Relaxed structures from a DFT study of interstitial O at the Σ5 (310)[001] symmetric tilt grain boundary in CsCl-type IrAl

They can include metastable forms and reference structures, such as a clean host or a free molecule. Learned potentials proposed many of the starting structures, and made any amorphous part.

A periodic cell (Al78Ir78O), relaxed in r2SCAN with the first 24 atoms held:
157
Lattice="8.9808 0 0 0 9.4666 0 0 0 25.6128" pbc="T T T"
Al 1.497 4.186 0
Al 4.49 4.186 0
Al 7.484 4.186 0
Ir 0 9.082 0
Ir 2.994 9.082 0
Ir 5.987 9.082 0
Al 1.497 1.358 1.299
Al 4.49 1.358 1.299
Al 7.484 1.358 1.299
Ir 0 6.044 1.29
Ir 2.994 6.044 1.29
Ir 5.987 6.044 1.29
Al 1.497 7.976 1.957
Al 4.49 7.976 1.957
Al 7.484 7.976 1.957
Al 1.497 7.976 23.656
Al 4.49 7.976 23.656
Al 7.484 7.976 23.656
Al 1.497 1.358 24.313
Al 4.49 1.358 24.313
Al 7.484 1.358 24.313
Ir 0 6.044 24.323
Ir 2.994 6.044 24.323
Ir 5.987 6.044 24.323
Ir 0.001 3.264 2.089
Ir 2.994 3.263 2.089
Ir 5.989 3.264 2.089
Ir 0 0.399 3.079
Ir 2.994 0.399 3.08
Ir 5.988 0.399 3.079
Al 1.498 5.181 3.082
Al 4.49 5.181 3.082
Al 7.484 5.181 3.082
Al 1.498 2.367 3.992
Al 4.491 2.367 3.992
Al 7.485 2.367 3.991
Ir -0.001 7.098 4.043
Ir 2.994 7.099 4.042
Ir 5.989 7.098 4.043
Ir 0.001 4.249 4.982
Ir 2.994 4.249 4.982
Ir 5.988 4.249 4.982
Al 1.494 8.966 4.979
Al 4.494 8.966 4.979
Al 7.485 8.965 4.981
Ir 2.995 1.419 5.897
Ir 5.99 1.421 5.898
Ir 8.98 1.421 5.898
Al 1.497 6.17 5.904
Al 4.492 6.17 5.904
Al 7.485 6.168 5.908
Al 1.496 3.317 6.881
Al 4.494 3.317 6.881
Al 7.485 3.321 6.885
Ir 0 8.071 6.896
Ir 2.995 8.076 6.887
Ir 5.99 8.071 6.895
Al 1.494 0.525 7.816
Al 4.496 0.525 7.815
Al 7.486 0.524 7.823
Ir 2.995 5.233 7.785
Ir 5.992 5.23 7.779
Ir 8.978 5.23 7.778
Ir 2.995 2.389 8.749
Ir 0 2.395 8.759
Ir 5.99 2.395 8.759
Al 1.523 7.123 8.781
Al 4.468 7.123 8.781
Al 7.485 7.12 8.813
Al 1.523 4.302 9.697
Al 4.468 4.302 9.696
Al 7.486 4.331 9.721
Ir 0.007 9.087 9.719
Ir 2.995 9.095 9.714
Ir 5.983 9.088 9.717
Ir 0.1 6.201 10.582
Ir 5.891 6.2 10.581
Ir 2.995 6.221 10.714
Al 1.495 1.507 10.851
Al 4.495 1.506 10.851
Al 7.487 1.534 10.856
Ir 2.996 3.43 11.517
Ir 0.014 3.478 11.514
Ir 5.977 3.475 11.514
Al 1.511 8.133 11.507
Al 4.482 8.132 11.507
Al 7.483 8.207 11.49
O 7.498 6.903 12.681
Ir 2.997 0.412 12.815
Ir 0.021 0.48 12.806
Ir 5.973 0.479 12.806
Al 1.535 5.303 12.818
Al 4.459 5.305 12.817
Al 7.481 5.131 12.903
Ir 0.019 3.42 14.111
Ir 2.995 3.407 14.105
Ir 5.969 3.419 14.113
Al 1.5 8.092 14.096
Al 4.49 8.092 14.096
Al 7.486 8.061 14.075
Al 1.502 1.47 14.778
Al 4.489 1.469 14.778
Al 7.486 1.48 14.758
Ir 2.994 6.189 14.927
Ir 0.08 6.162 15.015
Ir 5.91 6.162 15.012
Al 1.518 4.265 15.923
Al 4.471 4.265 15.924
Al 7.485 4.286 15.901
Ir 5.993 9.046 15.88
Ir 8.977 9.046 15.879
Ir 2.995 9.058 15.893
Al 1.513 7.098 16.834
Al 4.476 7.098 16.834
Al 7.485 7.085 16.802
Ir 2.994 2.356 16.87
Ir 5.99 2.359 16.86
Ir 8.98 2.359 16.86
Al 1.49 0.491 17.79
Al 4.499 0.492 17.79
Al 7.485 0.492 17.786
Ir 2.994 5.207 17.829
Ir 5.992 5.202 17.837
Ir 8.979 5.201 17.838
Al 1.495 3.292 18.736
Al 4.494 3.292 18.735
Al 7.485 3.294 18.733
Ir 5.991 8.046 18.717
Ir 8.979 8.046 18.717
Ir 2.994 8.051 18.723
Ir 2.994 1.396 19.715
Ir 5.989 1.397 19.715
Ir 8.98 1.397 19.715
Al 1.496 6.148 19.71
Al 4.492 6.148 19.71
Al 7.484 6.146 19.708
Ir 0 4.231 20.635
Ir 2.993 4.232 20.631
Ir 5.987 4.231 20.634
Al 1.494 8.949 20.633
Al 4.493 8.949 20.633
Al 7.484 8.948 20.633
Al 1.498 2.353 21.62
Al 4.49 2.353 21.62
Al 7.484 2.353 21.621
Ir -0.001 7.084 21.569
Ir 2.994 7.086 21.569
Ir 5.988 7.084 21.569
Ir 0 0.388 22.534
Ir 2.994 0.389 22.533
Ir 5.987 0.388 22.534
Al 1.498 5.173 22.533
Al 4.489 5.173 22.533
Al 7.484 5.173 22.534
Ir 0 3.258 23.524
Ir 2.994 3.257 23.523
Ir 5.988 3.258 23.523

A periodic cell (Al78Ir78O), relaxed in r2SCAN with the first 24 atoms held:
157
Lattice="8.9808 0 0 0 9.4666 0 0 0 25.6128" pbc="T T T"
Al 1.497 4.186 0
Al 4.49 4.186 0
Al 7.484 4.186 0
Ir 0 9.082 0
Ir 2.994 9.082 0
Ir 5.987 9.082 0
Al 1.497 1.358 1.299
Al 4.49 1.358 1.299
Al 7.484 1.358 1.299
Ir 0 6.044 1.29
Ir 2.994 6.044 1.29
Ir 5.987 6.044 1.29
Al 1.497 7.976 1.957
Al 4.49 7.976 1.957
Al 7.484 7.976 1.957
Al 1.497 7.976 23.656
Al 4.49 7.976 23.656
Al 7.484 7.976 23.656
Al 1.497 1.358 24.313
Al 4.49 1.358 24.313
Al 7.484 1.358 24.313
Ir 0 6.044 24.323
Ir 2.994 6.044 24.323
Ir 5.987 6.044 24.323
Ir 0 3.26 2.087
Ir 2.995 3.26 2.088
Ir 5.987 3.259 2.087
Ir 0 0.392 3.073
Ir 2.995 0.389 3.075
Ir 5.987 0.389 3.075
Al 1.496 5.174 3.08
Al 4.491 5.174 3.081
Al 7.485 5.174 3.08
Al 1.498 2.356 3.988
Al 4.491 2.356 3.989
Al 7.484 2.356 3.988
Ir 0 7.081 4.024
Ir 2.997 7.083 4.042
Ir 5.985 7.083 4.042
Ir 0.001 4.232 4.979
Ir 2.996 4.234 4.987
Ir 5.986 4.234 4.986
Al 1.497 8.944 4.972
Al 4.491 8.946 4.98
Al 7.484 8.944 4.971
Ir 0.001 1.403 5.882
Ir 2.996 1.399 5.89
Ir 5.986 1.399 5.89
Al 1.498 6.147 5.902
Al 4.491 6.147 5.913
Al 7.484 6.147 5.902
Ir 0.001 8.028 6.838
Al 1.501 3.297 6.88
Al 4.492 3.295 6.889
Al 7.481 3.297 6.88
Ir 2.999 8.041 6.892
Ir 5.984 8.041 6.892
Al 1.502 0.494 7.789
Al 4.492 0.493 7.818
Al 7.482 0.494 7.789
Ir 0.001 5.203 7.778
Ir 2.998 5.209 7.808
Ir 5.985 5.209 7.808
Ir 0.001 2.365 8.729
Ir 2.995 2.361 8.751
Ir 5.989 2.361 8.751
Al 1.493 7.085 8.787
Al 4.492 7.088 8.823
Al 7.49 7.085 8.787
Ir 0.001 9.029 9.609
Al 1.502 4.268 9.718
Al 4.492 4.284 9.735
Al 7.481 4.268 9.718
Ir 2.99 9.053 9.71
Ir 5.994 9.053 9.709
Ir 0.002 6.133 10.644
Ir 2.985 6.203 10.736
Ir 5.999 6.204 10.736
Al 1.459 1.454 10.811
Al 4.492 1.468 10.837
Al 7.525 1.454 10.811
Ir 0.002 3.399 11.51
Ir 2.995 3.396 11.519
Ir 5.989 3.396 11.52
Al 1.44 8.13 11.474
Al 4.493 8.142 11.514
Al 7.544 8.131 11.474
Ir 2.944 0.47 12.834
Ir 6.042 0.471 12.835
Al 1.469 5.245 12.807
Al 7.516 5.245 12.807
Al 4.493 5.287 12.8
O 0.002 8.255 12.756
Ir 0.005 0.986 12.965
Ir 3.003 3.446 14.102
Ir 5.982 3.446 14.102
Ir 0.002 3.469 14.126
Al 1.442 8.178 14.106
Al 4.493 8.164 14.101
Al 7.542 8.178 14.106
Al 4.493 1.509 14.784
Al 1.518 1.542 14.88
Al 7.467 1.542 14.879
Ir 2.985 6.247 14.877
Ir 6 6.248 14.877
Ir 0.001 6.205 14.965
Al 1.504 4.33 15.903
Al 4.492 4.338 15.886
Al 7.481 4.33 15.903
Ir 2.994 9.089 15.902
Ir 5.991 9.089 15.902
Ir 0.002 9.1 15.951
Al 1.492 7.131 16.813
Al 4.492 7.121 16.791
Al 7.493 7.131 16.813
Ir 0.002 2.417 16.9
Ir 3.002 2.409 16.877
Ir 5.983 2.408 16.876
Al 1.502 0.533 17.817
Al 4.492 0.527 17.797
Al 7.482 0.533 17.817
Ir 0.002 5.245 17.84
Ir 2.998 5.248 17.811
Ir 5.986 5.248 17.812
Al 1.502 3.335 18.744
Al 4.492 3.335 18.742
Al 7.481 3.335 18.744
Ir 0.001 8.073 18.745
Ir 2.997 8.075 18.716
Ir 5.986 8.075 18.716
Ir 0.001 1.429 19.732
Ir 2.997 1.427 19.723
Ir 5.986 1.427 19.723
Al 1.498 6.177 19.709
Al 4.491 6.176 19.703
Al 7.485 6.177 19.709
Ir 0 4.256 20.638
Ir 2.995 4.258 20.632
Ir 5.987 4.258 20.632
Al 1.498 8.968 20.636
Al 4.491 8.969 20.631
Al 7.484 8.968 20.636
Al 1.498 2.372 21.627
Al 4.491 2.372 21.626
Al 7.484 2.372 21.627
Ir 0 7.102 21.578
Ir 2.995 7.101 21.57
Ir 5.986 7.101 21.57
Ir 0 0.4 22.538
Ir 2.994 0.399 22.535
Ir 5.987 0.398 22.536
Al 1.496 5.186 22.533
Al 4.491 5.185 22.532
Al 7.485 5.186 22.533
Ir 0.001 3.264 23.527
Ir 2.995 3.264 23.528
Ir 5.987 3.264 23.528

A periodic cell (Al78Ir78O), relaxed in r2SCAN with the first 24 atoms held:
157
Lattice="8.9808 0 0 0 9.4666 0 0 0 25.6128" pbc="T T T"
Al 1.497 4.186 0
Al 4.49 4.186 0
Al 7.484 4.186 0
Ir 0 9.082 0
Ir 2.994 9.082 0
Ir 5.987 9.082 0
Al 1.497 1.358 1.299
Al 4.49 1.358 1.299
Al 7.484 1.358 1.299
Ir 0 6.044 1.29
Ir 2.994 6.044 1.29
Ir 5.987 6.044 1.29
Al 1.497 7.976 1.957
Al 4.49 7.976 1.957
Al 7.484 7.976 1.957
Al 1.497 7.976 23.656
Al 4.49 7.976 23.656
Al 7.484 7.976 23.656
Al 1.497 1.358 24.313
Al 4.49 1.358 24.313
Al 7.484 1.358 24.313
Ir 0 6.044 24.323
Ir 2.994 6.044 24.323
Ir 5.987 6.044 24.323
Ir 0.002 3.263 2.095
Ir 2.994 3.261 2.09
Ir 5.99 3.261 2.09
Ir 0 0.393 3.076
Ir 2.994 0.393 3.076
Ir 5.988 0.393 3.076
Al 1.497 5.178 3.082
Al 4.491 5.178 3.08
Al 7.484 5.178 3.082
Al 1.498 2.361 3.991
Al 4.491 2.359 3.99
Al 7.485 2.361 3.991
Ir 0.001 7.09 4.044
Ir 2.994 7.088 4.043
Ir 5.988 7.089 4.042
Ir 0 4.246 4.994
Ir 2.994 4.241 4.986
Ir 5.987 4.241 4.986
Al 1.498 8.956 4.975
Al 4.491 8.955 4.973
Al 7.483 8.956 4.974
Ir 0.001 1.407 5.889
Ir 2.994 1.407 5.891
Ir 5.988 1.407 5.891
Al 1.498 6.156 5.91
Al 4.491 6.155 5.905
Al 7.483 6.156 5.909
Al 1.497 3.305 6.881
Al 4.491 3.302 6.878
Al 7.485 3.305 6.881
Ir 0.001 8.059 6.887
Ir 2.997 8.053 6.886
Ir 5.986 8.053 6.885
Al 1.496 0.506 7.809
Al 4.491 0.505 7.8
Al 7.487 0.506 7.808
Ir 0.001 5.224 7.798
Ir 2.999 5.216 7.8
Ir 5.983 5.216 7.8
Ir 0.001 2.367 8.736
Ir 2.997 2.368 8.742
Ir 5.985 2.368 8.742
Al 1.512 7.113 8.779
Al 4.491 7.095 8.803
Al 7.47 7.114 8.778
Al 1.512 4.261 9.71
Al 4.491 4.284 9.716
Al 7.469 4.26 9.711
Ir 0.001 9.073 9.719
Ir 3.002 9.066 9.698
Ir 5.98 9.066 9.697
Ir 8.98 6.169 10.547
Ir 2.977 6.203 10.714
Ir 6.003 6.202 10.714
Al 1.5 1.471 10.84
Al 4.492 1.471 10.831
Al 7.484 1.471 10.84
Ir 0.001 3.38 11.492
Ir 3.003 3.397 11.506
Ir 5.979 3.396 11.507
Al 1.534 8.124 11.487
Al 4.492 8.109 11.503
Al 7.449 8.125 11.486
Ir 0.003 0.305 12.805
Ir 3.01 0.413 12.806
Ir 5.978 0.413 12.806
Al 1.552 5.177 12.807
Al 7.429 5.173 12.806
Al 4.492 5.266 12.807
O 8.978 6.237 12.804
Ir 0.002 3.384 14.122
Ir 3.004 3.402 14.108
Ir 5.98 3.402 14.108
Al 1.534 8.127 14.128
Al 4.492 8.111 14.112
Al 7.451 8.127 14.129
Al 1.5 1.474 14.77
Al 4.492 1.474 14.78
Al 7.484 1.474 14.771
Ir 2.979 6.207 14.9
Ir 6.005 6.207 14.901
Ir 0.002 6.173 15.066
Al 1.512 4.264 15.904
Al 4.491 4.287 15.899
Al 7.471 4.264 15.904
Ir 0.002 9.078 15.896
Ir 3.003 9.071 15.917
Ir 5.981 9.07 15.917
Al 1.512 7.116 16.834
Al 4.491 7.097 16.81
Al 7.471 7.116 16.835
Ir 0.001 2.37 16.878
Ir 2.998 2.371 16.87
Ir 5.985 2.371 16.871
Al 1.496 0.508 17.805
Al 4.492 0.508 17.814
Al 7.487 0.508 17.805
Ir 0.001 5.226 17.815
Ir 3 5.219 17.814
Ir 5.983 5.219 17.815
Al 1.497 3.308 18.732
Al 4.491 3.304 18.735
Al 7.486 3.307 18.732
Ir 0.001 8.06 18.726
Ir 2.997 8.055 18.728
Ir 5.986 8.055 18.728
Ir 0.001 1.408 19.724
Ir 2.994 1.408 19.721
Ir 5.988 1.408 19.722
Al 1.498 6.156 19.703
Al 4.491 6.156 19.708
Al 7.484 6.157 19.704
Ir 0 4.246 20.619
Ir 2.994 4.242 20.627
Ir 5.987 4.241 20.628
Al 1.498 8.957 20.638
Al 4.491 8.956 20.64
Al 7.483 8.957 20.638
Al 1.497 2.362 21.622
Al 4.49 2.36 21.623
Al 7.485 2.362 21.622
Ir 0 7.09 21.569
Ir 2.993 7.089 21.57
Ir 5.988 7.089 21.57
Ir 0 0.393 22.536
Ir 2.993 0.393 22.536
Ir 5.987 0.393 22.536
Al 1.497 5.178 22.531
Al 4.49 5.178 22.532
Al 7.484 5.178 22.531
Ir 0 3.263 23.517
Ir 2.994 3.261 23.523
Ir 5.988 3.26 23.523

A periodic cell (Al78Ir78O), relaxed in r2SCAN with the first 24 atoms held:
157
Lattice="8.9808 0 0 0 9.4666 0 0 0 25.6128" pbc="T T T"
Al 1.497 4.186 0
Al 4.49 4.186 0
Al 7.484 4.186 0
Ir 0 9.082 0
Ir 2.994 9.082 0
Ir 5.987 9.082 0
Al 1.497 1.358 1.299
Al 4.49 1.358 1.299
Al 7.484 1.358 1.299
Ir 0 6.044 1.29
Ir 2.994 6.044 1.29
Ir 5.987 6.044 1.29
Al 1.497 7.976 1.957
Al 4.49 7.976 1.957
Al 7.484 7.976 1.957
Al 1.497 7.976 23.656
Al 4.49 7.976 23.656
Al 7.484 7.976 23.656
Al 1.497 1.358 24.313
Al 4.49 1.358 24.313
Al 7.484 1.358 24.313
Ir 0 6.044 24.323
Ir 2.994 6.044 24.323
Ir 5.987 6.044 24.323
Ir 0.001 3.267 2.081
Ir 2.996 3.267 2.084
Ir 5.987 3.267 2.083
Ir 0 0.404 3.066
Ir 2.995 0.403 3.073
Ir 5.987 0.403 3.072
Al 1.496 5.187 3.079
Al 4.491 5.188 3.08
Al 7.485 5.187 3.079
Al 1.498 2.377 3.985
Al 4.491 2.376 3.987
Al 7.484 2.377 3.985
Ir 0 7.101 4.013
Ir 2.996 7.105 4.034
Ir 5.985 7.106 4.034
Ir 0 4.262 4.976
Ir 2.995 4.264 4.981
Ir 5.986 4.265 4.981
Al 1.498 8.973 4.966
Al 4.49 8.975 4.978
Al 7.483 8.973 4.966
Ir 0 1.435 5.87
Ir 2.995 1.433 5.887
Ir 5.986 1.433 5.887
Al 1.498 6.184 5.896
Al 4.491 6.188 5.903
Al 7.484 6.184 5.896
Ir 0 8.064 6.811
Al 1.502 3.342 6.871
Al 4.491 3.339 6.874
Al 7.48 3.342 6.872
Ir 2.997 8.082 6.882
Ir 5.984 8.082 6.883
Al 1.492 0.545 7.789
Al 4.491 0.537 7.816
Al 7.49 0.545 7.789
Ir 0.001 5.264 7.782
Ir 3.001 5.26 7.798
Ir 5.982 5.26 7.798
Ir 3.001 2.421 8.739
Ir 5.982 2.421 8.74
Ir 0.001 2.459 8.718
Al 1.493 7.136 8.791
Al 4.49 7.138 8.814
Al 7.488 7.136 8.791
Ir 0.001 9.033 9.557
Al 4.491 4.34 9.741
Al 1.512 4.375 9.698
Al 7.47 4.375 9.698
Ir 2.994 9.1 9.703
Ir 5.987 9.1 9.704
Al 1.559 1.508 10.729
Al 7.426 1.508 10.729
Ir 0 6.312 10.722
Ir 2.996 6.268 10.735
Ir 5.985 6.267 10.734
Al 4.491 1.506 10.911
Ir 2.969 3.453 11.513
Ir 6.013 3.452 11.513
Ir 0.001 3.654 11.502
Al 1.431 8.228 11.515
Al 4.491 8.191 11.52
Al 7.551 8.227 11.515
O 0.002 1.588 11.655
Al 1.474 5.293 12.823
Al 4.493 5.285 12.812
Al 7.51 5.294 12.822
Ir 2.979 0.409 12.911
Ir 6.006 0.408 12.908
Ir 0.002 0.36 13.287
Ir 2.99 3.399 14.1
Ir 5.995 3.399 14.1
Al 1.518 8.052 14.147
Al 4.493 8.097 14.122
Al 7.467 8.052 14.147
Ir 0.002 3.36 14.159
Al 4.493 1.476 14.806
Al 1.546 1.479 14.904
Al 7.439 1.479 14.903
Ir 0.002 6.157 14.923
Ir 3.004 6.168 14.924
Ir 5.98 6.168 14.925
Al 1.496 4.261 15.908
Al 4.492 4.252 15.903
Al 7.488 4.261 15.908
Ir 3.006 9.026 15.943
Ir 5.978 9.026 15.943
Ir 0.002 8.985 15.985
Al 1.497 7.068 16.835
Al 4.492 7.067 16.83
Al 7.487 7.068 16.835
Ir 0.002 2.35 16.908
Ir 3.001 2.352 16.896
Ir 5.983 2.352 16.896
Al 1.494 0.474 17.825
Al 4.492 0.48 17.825
Al 7.49 0.474 17.825
Ir 0.002 5.194 17.828
Ir 2.995 5.193 17.824
Ir 5.989 5.193 17.825
Ir 2.997 8.03 18.738
Ir 5.986 8.03 18.738
Al 1.499 3.288 18.754
Al 4.491 3.291 18.759
Al 7.485 3.288 18.754
Ir 0.001 8.027 18.754
Ir 0.001 1.391 19.739
Ir 2.994 1.389 19.735
Ir 5.988 1.389 19.735
Al 1.497 6.139 19.716
Al 4.491 6.138 19.714
Al 7.486 6.139 19.716
Ir 0 4.228 20.641
Ir 2.993 4.229 20.64
Ir 5.988 4.229 20.64
Al 1.496 8.937 20.646
Al 4.491 8.938 20.644
Al 7.486 8.937 20.646
Al 1.497 2.35 21.631
Al 4.491 2.35 21.631
Al 7.485 2.35 21.632
Ir 0 7.078 21.58
Ir 2.995 7.077 21.576
Ir 5.987 7.077 21.576
Ir 0 0.386 22.544
Ir 2.994 0.384 22.542
Ir 5.987 0.384 22.543
Al 1.496 5.172 22.54
Al 4.491 5.171 22.54
Al 7.485 5.172 22.54
Ir 0.001 3.257 23.529
Ir 2.994 3.257 23.529
Ir 5.988 3.256 23.528

A periodic cell (Al78Ir78O), relaxed in r2SCAN with the first 24 atoms held:
157
Lattice="8.9808 0 0 0 9.4666 0 0 0 25.6128" pbc="T T T"
Al 1.497 4.186 0
Al 4.49 4.186 0
Al 7.484 4.186 0
Ir 0 9.082 0
Ir 2.994 9.082 0
Ir 5.987 9.082 0
Al 1.497 1.358 1.299
Al 4.49 1.358 1.299
Al 7.484 1.358 1.299
Ir 0 6.044 1.29
Ir 2.994 6.044 1.29
Ir 5.987 6.044 1.29
Al 1.497 7.976 1.957
Al 4.49 7.976 1.957
Al 7.484 7.976 1.957
Al 1.497 7.976 23.656
Al 4.49 7.976 23.656
Al 7.484 7.976 23.656
Al 1.497 1.358 24.313
Al 4.49 1.358 24.313
Al 7.484 1.358 24.313
Ir 0 6.044 24.323
Ir 2.994 6.044 24.323
Ir 5.987 6.044 24.323
Ir 0.003 3.262 2.086
Ir 2.997 3.26 2.087
Ir 5.989 3.26 2.087
Ir 0.001 0.395 3.077
Ir 2.994 0.393 3.075
Ir 5.988 0.394 3.075
Al 1.498 5.176 3.077
Al 4.491 5.177 3.078
Al 7.484 5.176 3.077
Al 1.498 2.359 3.988
Al 4.491 2.358 3.989
Al 7.484 2.359 3.988
Ir 0 7.091 4.037
Ir 2.994 7.089 4.039
Ir 5.988 7.09 4.039
Ir 0 4.239 4.971
Ir 2.995 4.239 4.982
Ir 5.986 4.24 4.981
Al 1.498 8.957 4.971
Al 4.491 8.957 4.97
Al 7.484 8.957 4.971
Ir 0.001 1.408 5.891
Ir 2.995 1.406 5.892
Ir 5.987 1.406 5.892
Al 1.498 6.155 5.897
Al 4.491 6.157 5.896
Al 7.484 6.155 5.897
Al 1.498 3.299 6.874
Al 4.491 3.299 6.878
Al 7.484 3.299 6.874
Ir 0.001 8.059 6.878
Ir 2.996 8.057 6.882
Ir 5.986 8.057 6.882
Al 1.498 0.504 7.81
Al 4.491 0.503 7.813
Al 7.485 0.504 7.81
Ir 0.001 5.204 7.757
Ir 3.003 5.222 7.788
Ir 5.979 5.222 7.788
Ir 0.001 2.356 8.733
Ir 2.998 2.367 8.744
Ir 5.984 2.367 8.744
Al 1.505 7.112 8.761
Al 4.491 7.112 8.782
Al 7.477 7.112 8.76
Al 1.518 4.29 9.664
Al 4.491 4.273 9.713
Al 7.464 4.29 9.664
Ir 0.001 9.075 9.71
Ir 2.994 9.064 9.713
Ir 5.989 9.064 9.713
Ir 8.98 6.226 10.526
Ir 3 6.201 10.686
Ir 5.98 6.201 10.686
Al 4.492 1.486 10.848
Al 1.482 1.455 10.857
Al 7.501 1.455 10.857
Ir 0.001 3.373 11.374
Ir 2.97 3.415 11.499
Ir 6.012 3.415 11.499
Al 1.492 8.075 11.497
Al 4.492 8.114 11.503
Al 7.49 8.075 11.497
Ir 0.004 0.247 12.806
Ir 2.997 0.408 12.806
Ir 5.992 0.408 12.808
O 0.002 4.926 12.809
Al 4.493 5.21 12.807
Al 1.764 5.402 12.808
Al 7.221 5.404 12.805
Ir 2.972 3.418 14.116
Ir 6.014 3.419 14.116
Al 1.494 8.077 14.118
Al 4.493 8.115 14.112
Al 7.492 8.077 14.118
Ir 0.002 3.372 14.241
Al 1.484 1.456 14.755
Al 4.493 1.489 14.764
Al 7.502 1.456 14.756
Ir 3.002 6.204 14.928
Ir 5.984 6.204 14.928
Ir 0.003 6.228 15.088
Al 1.519 4.291 15.95
Al 4.492 4.276 15.902
Ir 0.002 9.077 15.905
Ir 2.995 9.068 15.902
Ir 5.99 9.067 15.902
Al 7.466 4.291 15.95
Al 4.492 7.113 16.831
Ir 0.002 2.357 16.882
Ir 2.999 2.369 16.87
Ir 5.985 2.369 16.87
Al 1.507 7.113 16.853
Al 7.478 7.113 16.853
Al 1.498 0.506 17.804
Al 4.492 0.504 17.801
Al 7.485 0.505 17.804
Ir 3.004 5.224 17.826
Ir 5.981 5.224 17.826
Ir 0.002 5.206 17.857
Al 1.498 3.3 18.74
Al 4.491 3.301 18.736
Al 7.485 3.3 18.74
Ir 0.001 8.06 18.735
Ir 2.997 8.058 18.732
Ir 5.987 8.058 18.732
Ir 0.001 1.409 19.723
Ir 2.995 1.406 19.721
Ir 5.987 1.406 19.721
Al 1.498 6.155 19.716
Al 4.491 6.157 19.717
Al 7.484 6.155 19.716
Ir 0 4.238 20.641
Ir 2.995 4.239 20.632
Ir 5.986 4.24 20.631
Al 1.498 8.957 20.641
Al 4.491 8.957 20.642
Al 7.484 8.957 20.642
Al 1.498 2.359 21.625
Al 4.491 2.359 21.624
Al 7.484 2.359 21.625
Ir 0 7.09 21.576
Ir 2.994 7.089 21.573
Ir 5.988 7.09 21.574
Ir 0 0.394 22.536
Ir 2.994 0.392 22.537
Ir 5.987 0.392 22.537
Al 1.498 5.176 22.536
Al 4.49 5.176 22.535
Al 7.483 5.176 22.536
Ir -0.001 3.261 23.526
Ir 2.993 3.259 23.526
Ir 5.986 3.259 23.526
